Relaxed structures: Fm-3m CaF2(110) on I4/mmm OsAl2(101)

4 cells of CaF2(110) on 6 of OsAl2(101), with [1-11] along [1-1-1]; the film is strained by +0.5% and +0.0% in the plane and −0.3% along its normal. The learned potential PET-MAD placed the film on the substrate, for up to three pairs of terminations. DFT then relaxed up to 6 Å on each side of the interface, with the rest of the substrate held and the rest of the film rigid, and the same atoms of each slab alone.

The interface (96 Al, 40 Ca, 80 F and 48 Os atoms), relaxed in r2SCAN+rVV10:
264
Lattice="-3.1491 -8.8632 0 9.4473 0 0 0 0 56" pbc="T T F"
Al -1.575 -8.099 6.915
Al 1.574 -8.099 6.915
Al 4.723 -8.099 6.915
Al 0 -3.668 6.915
Al 3.149 -3.668 6.915
Al 6.298 -3.668 6.915
Os -1.573 -5.385 7.898
Os 1.576 -5.385 7.898
Os 4.725 -5.385 7.898
Os 0.002 -0.953 7.898
Os 3.151 -0.953 7.898
Os 6.3 -0.953 7.898
Al 0.001 -7.187 8.836
Al 3.151 -7.187 8.836
Al 6.3 -7.187 8.836
Al 1.576 -2.756 8.836
Al 4.725 -2.756 8.836
Al 7.874 -2.756 8.836
Al 0.001 -4.737 9.751
Al 3.15 -4.737 9.751
Al 6.299 -4.737 9.751
Al 1.576 -0.305 9.751
Al 4.725 -0.305 9.751
Al 7.874 -0.305 9.751
Os -1.574 -6.543 10.836
Os 1.575 -6.543 10.836
Os 4.724 -6.543 10.836
Os 0.001 -2.111 10.836
Os 3.15 -2.111 10.836
Os 6.299 -2.111 10.836
Al 0.001 -8.357 11.791
Al 3.15 -8.357 11.791
Al 6.299 -8.357 11.791
Al 1.575 -3.925 11.791
Al 4.725 -3.925 11.791
Al 7.874 -3.925 11.791
Al 0 -5.891 12.767
Al 3.149 -5.891 12.767
Al 6.298 -5.891 12.767
Al 1.575 -1.46 12.767
Al 4.724 -1.46 12.767
Al 7.873 -1.46 12.767
Os -1.575 -7.7 13.763
Os 1.575 -7.7 13.763
Os 4.724 -7.7 13.763
Os 0 -3.269 13.763
Os 3.149 -3.269 13.763
Os 6.298 -3.269 13.763
Al -1.575 -5.078 14.76
Al 1.575 -5.078 14.76
Al 4.724 -5.078 14.76
Al 0 -0.646 14.76
Al 3.149 -0.646 14.76
Al 6.298 -0.646 14.76
Al 0 -7.01 15.71
Al 3.149 -7.01 15.71
Al 6.298 -7.01 15.71
Al 1.575 -2.578 15.71
Al 4.724 -2.578 15.71
Al 7.873 -2.578 15.71
Os -1.575 -8.819 16.707
Os 1.575 -8.819 16.707
Os 4.724 -8.819 16.707
Os 0 -4.388 16.707
Os 3.149 -4.388 16.707
Os 6.298 -4.388 16.707
Al -1.575 -6.197 17.704
Al 1.575 -6.197 17.704
Al 4.724 -6.197 17.704
Al 0 -1.765 17.704
Al 3.149 -1.765 17.704
Al 6.298 -1.765 17.704
Al 0 -8.129 18.654
Al 3.149 -8.129 18.654
Al 6.298 -8.129 18.654
Al 1.575 -3.697 18.654
Al 4.724 -3.697 18.654
Al 7.873 -3.697 18.654
Os 0 -5.507 19.651
Os 3.149 -5.507 19.651
Os 6.298 -5.507 19.651
Os 1.575 -1.075 19.651
Os 4.724 -1.075 19.651
Os 7.873 -1.075 19.651
Al -1.575 -7.316 20.647
Al 1.575 -7.316 20.647
Al 4.724 -7.316 20.647
Al 0 -2.884 20.647
Al 3.149 -2.884 20.647
Al 6.298 -2.884 20.647
Al -1.575 -4.816 21.597
Al 1.575 -4.816 21.597
Al 4.724 -4.816 21.597
Al 0 -0.385 21.597
Al 3.149 -0.385 21.597
Al 6.298 -0.385 21.597
Os 0 -6.625 22.594
Os 3.149 -6.625 22.594
Os 6.298 -6.625 22.594
Os 1.575 -2.194 22.594
Os 4.724 -2.194 22.594
Os 7.873 -2.194 22.594
Al -1.575 -8.435 23.591
Al 1.575 -8.435 23.591
Al 4.724 -8.435 23.591
Al 0 -4.003 23.591
Al 3.149 -4.003 23.591
Al 6.298 -4.003 23.591
Al -0.011 -1.508 24.547
Al 3.145 -1.519 24.542
Al 6.316 -1.505 24.55
Al -1.573 -5.936 24.554
Al 1.569 -5.937 24.572
Al 4.728 -5.943 24.555
Os -0.021 -7.752 25.53
Os 6.315 -7.752 25.546
Os 3.152 -7.748 25.531
Os 1.563 -3.326 25.52
Os 4.738 -3.331 25.514
Os 7.873 -3.321 25.541
Al 3.171 -5.184 26.549
Al 1.549 -0.721 26.499
Al 4.749 -0.717 26.489
Al 6.309 -5.166 26.563
Al -0.038 -5.098 26.583
Al 7.883 -0.7 26.598
Al 3.144 -2.707 27.444
Al 4.857 -7.171 27.548
Al 1.386 -7.11 27.513
Al 6.338 -2.708 27.498
Al -1.527 -7.117 27.645
Al -0.023 -2.656 27.592
Os 3.046 -8.852 28.433
Os 3.152 -0.264 28.387
Os 4.756 -4.5 28.467
Os 7.842 -4.479 28.542
Os 1.557 -4.436 28.465
Os 0.128 -0.185 28.546
Al 3.095 -6.25 29.093
Al 4.74 -1.908 29.356
Al 7.758 -1.635 29.496
Al 6.307 -6.164 29.61
Al 1.806 -2.025 29.565
Al 0.032 -4.721 30.34
F 2.237 -2.006 31.432
F 7.432 -1.647 31.42
Ca 0.263 -8.295 31.457
F 5.939 -6.211 31.466
F 0.294 -5.996 31.604
Ca 6.502 -3.763 31.655
F -0.346 -3.653 31.824
Ca 3.479 -5.885 31.933
Ca 0.172 -1.342 32.013
F 2.373 -7.808 32.106
F -1.82 -8.372 32.236
F 4.401 -3.962 32.26
F 3.959 -0.475 33.525
F 7.24 -4.785 33.582
Ca 6.605 -7.032 33.728
F 4.277 -6.928 33.741
F 2.404 -4.886 33.658
Ca 3.31 -2.635 33.67
F 5.848 -2.46 33.666
Ca 6.395 -0.299 33.673
Ca 0.151 -4.826 33.797
F 0.98 -2.544 33.806
F 8.692 -0.355 33.757
F -0.578 -6.902 33.943
F -2.191 -8.176 35.639
Ca 0.176 -8.152 35.616
F 2.52 -8.13 35.56
Ca 3.355 -5.91 35.635
F 5.754 -5.888 35.639
F -0.641 -3.704 35.624
F 4.122 -3.709 35.556
Ca 6.476 -3.666 35.586
F 2.575 -1.496 35.642
F 1.035 -5.892 35.703
Ca 0.164 -1.476 35.669
F 7.263 -1.462 35.668
F -0.603 -7.018 37.537
F 4.13 -7.021 37.539
Ca 6.488 -7.02 37.538
Ca 0.19 -4.804 37.538
F 2.547 -4.802 37.537
F 7.279 -4.805 37.539
F 0.981 -2.589 37.539
Ca 3.339 -2.588 37.538
F 5.696 -2.586 37.537
F 4.13 -0.373 37.539
Ca 6.488 -0.372 37.538
F 8.845 -0.37 37.537
F -2.168 -8.129 39.453
Ca 0.19 -8.127 39.452
F 2.547 -8.126 39.451
F 0.981 -5.913 39.453
Ca 3.339 -5.912 39.452
F 5.696 -5.91 39.451
F -0.603 -3.694 39.451
F 4.13 -3.697 39.453
Ca 6.488 -3.696 39.452
Ca 0.19 -1.48 39.452
F 2.547 -1.478 39.451
F 7.279 -1.481 39.453
F -0.603 -7.018 41.365
F 4.13 -7.021 41.366
Ca 6.488 -7.02 41.366
Ca 0.19 -4.804 41.366
F 2.547 -4.802 41.365
F 7.279 -4.805 41.366
F 0.981 -2.589 41.366
Ca 3.339 -2.588 41.366
F 5.696 -2.586 41.365
F 4.13 -0.373 41.366
Ca 6.488 -0.372 41.366
F 8.845 -0.37 41.365
F -2.168 -8.129 43.28
Ca 0.19 -8.127 43.279
F 2.547 -8.126 43.278
F 0.981 -5.913 43.28
Ca 3.339 -5.912 43.279
F 5.696 -5.91 43.278
F -0.603 -3.694 43.278
F 4.13 -3.697 43.28
Ca 6.488 -3.696 43.279
Ca 0.19 -1.48 43.279
F 2.547 -1.478 43.278
F 7.279 -1.481 43.28
F -0.597 -7.021 45.203
F 4.13 -7.019 45.203
Ca 6.49 -7.02 45.167
Ca 0.192 -4.804 45.167
F 2.552 -4.805 45.203
F 7.279 -4.804 45.203
F 0.981 -2.588 45.203
Ca 3.341 -2.588 45.167
F 5.701 -2.59 45.203
F 4.13 -0.372 45.203
Ca 6.49 -0.372 45.167
F 8.85 -0.374 45.203
F -2.163 -8.134 47.08
F 2.547 -8.119 47.082
F 0.987 -5.919 47.08
F 5.696 -5.903 47.082
F -0.602 -3.688 47.082
F 4.136 -3.703 47.08
F 2.547 -1.472 47.082
F 7.285 -1.487 47.08
Ca 0.193 -8.128 47.185
Ca 3.342 -5.913 47.185
Ca 6.491 -3.697 47.185
Ca 0.193 -1.481 47.185
Ca 6.493 -7.021 48.85
Ca 0.195 -4.805 48.85
Ca 3.344 -2.589 48.85
Ca 6.493 -0.373 48.85
F 4.178 -7.078 49.033
F -0.638 -6.965 49.035
F 7.327 -4.862 49.033
F 2.511 -4.749 49.035
F 1.029 -2.647 49.033
F 5.661 -2.533 49.035
F 4.178 -0.431 49.033
F 8.81 -0.317 49.035

The strained slab of Fm-3m CaF2(110) alone (40 Ca and 80 F atoms), relaxed in r2SCAN+rVV10:
120
Lattice="-3.1491 -8.8632 0 9.4473 0 0 0 0 30.72" pbc="T T F"
F -2.111 -8.233 6.754
F 2.528 -8.126 6.753
F 1.038 -6.018 6.753
F 5.678 -5.911 6.752
F 4.186 -3.801 6.753
F -0.622 -3.694 6.753
F 7.337 -1.587 6.753
F 2.528 -1.479 6.753
Ca 0.208 -8.18 6.917
Ca 3.358 -5.963 6.917
Ca 6.506 -3.748 6.917
Ca 0.209 -1.532 6.917
Ca 6.506 -7.071 8.595
Ca 0.207 -4.855 8.594
Ca 3.357 -2.639 8.595
Ca 6.506 -0.424 8.593
F -0.586 -7.064 8.693
F 4.15 -7.078 8.694
F 7.299 -4.862 8.694
F 2.563 -4.849 8.693
F 1.001 -2.646 8.694
F 5.712 -2.633 8.693
F 4.15 -0.43 8.694
F 8.861 -0.417 8.693
F -2.155 -8.177 10.573
Ca 0.206 -8.178 10.607
F 2.565 -8.177 10.573
F 0.995 -5.962 10.573
Ca 3.355 -5.962 10.607
F 5.714 -5.961 10.573
F -0.584 -3.746 10.573
F 4.144 -3.746 10.573
Ca 6.504 -3.746 10.607
Ca 0.205 -1.53 10.607
F 2.565 -1.53 10.574
F 7.293 -1.53 10.573
F -0.588 -7.067 12.49
F 4.145 -7.07 12.492
Ca 6.503 -7.069 12.491
Ca 0.204 -4.853 12.491
F 2.561 -4.851 12.49
F 7.294 -4.854 12.492
F 0.996 -2.638 12.492
Ca 3.353 -2.637 12.491
F 5.71 -2.635 12.49
F 4.145 -0.423 12.492
Ca 6.503 -0.421 12.491
F 8.859 -0.42 12.49
F -2.153 -8.178 14.405
Ca 0.204 -8.177 14.405
F 2.561 -8.175 14.404
F 0.996 -5.962 14.405
Ca 3.353 -5.961 14.405
F 5.71 -5.959 14.404
F -0.588 -3.743 14.404
F 4.145 -3.746 14.405
Ca 6.503 -3.745 14.405
Ca 0.204 -1.529 14.405
F 2.561 -1.528 14.404
F 7.294 -1.53 14.405
F -0.588 -7.067 16.317
F 4.145 -7.07 16.319
Ca 6.503 -7.069 16.319
Ca 0.204 -4.853 16.319
F 2.561 -4.851 16.317
F 7.294 -4.854 16.319
F 0.996 -2.638 16.319
Ca 3.353 -2.637 16.319
F 5.71 -2.635 16.317
F 4.145 -0.423 16.319
Ca 6.503 -0.421 16.319
F 8.859 -0.42 16.317
F -2.153 -8.178 18.233
Ca 0.204 -8.177 18.232
F 2.561 -8.175 18.231
F 0.996 -5.962 18.233
Ca 3.353 -5.961 18.232
F 5.71 -5.959 18.231
F -0.588 -3.743 18.231
F 4.145 -3.746 18.233
Ca 6.503 -3.745 18.232
Ca 0.204 -1.529 18.232
F 2.561 -1.528 18.231
F 7.294 -1.53 18.233
Ca 6.505 -7.069 20.12
Ca 0.206 -4.853 20.12
Ca 3.356 -2.637 20.12
Ca 6.505 -0.421 20.12
F -0.583 -7.07 20.156
F 4.145 -7.069 20.156
F 2.566 -4.855 20.156
F 7.294 -4.853 20.156
F 0.996 -2.637 20.156
F 5.715 -2.639 20.156
F 4.145 -0.421 20.156
F 8.864 -0.423 20.156
F -2.148 -8.184 22.033
F 2.562 -8.168 22.035
F 1.001 -5.968 22.033
F 5.711 -5.953 22.035
F 4.15 -3.752 22.033
F -0.588 -3.737 22.035
F 2.562 -1.521 22.035
F 7.299 -1.536 22.033
Ca 0.207 -8.178 22.138
Ca 3.356 -5.962 22.138
Ca 6.505 -3.746 22.138
Ca 0.207 -1.53 22.138
Ca 6.508 -7.07 23.803
Ca 0.21 -4.854 23.803
Ca 3.359 -2.638 23.803
Ca 6.508 -0.423 23.803
F 4.193 -7.127 23.986
F -0.623 -7.014 23.987
F 7.342 -4.912 23.986
F 2.526 -4.798 23.987
F 1.044 -2.696 23.986
F 5.675 -2.582 23.987
F 4.193 -0.48 23.986
F 8.824 -0.367 23.987
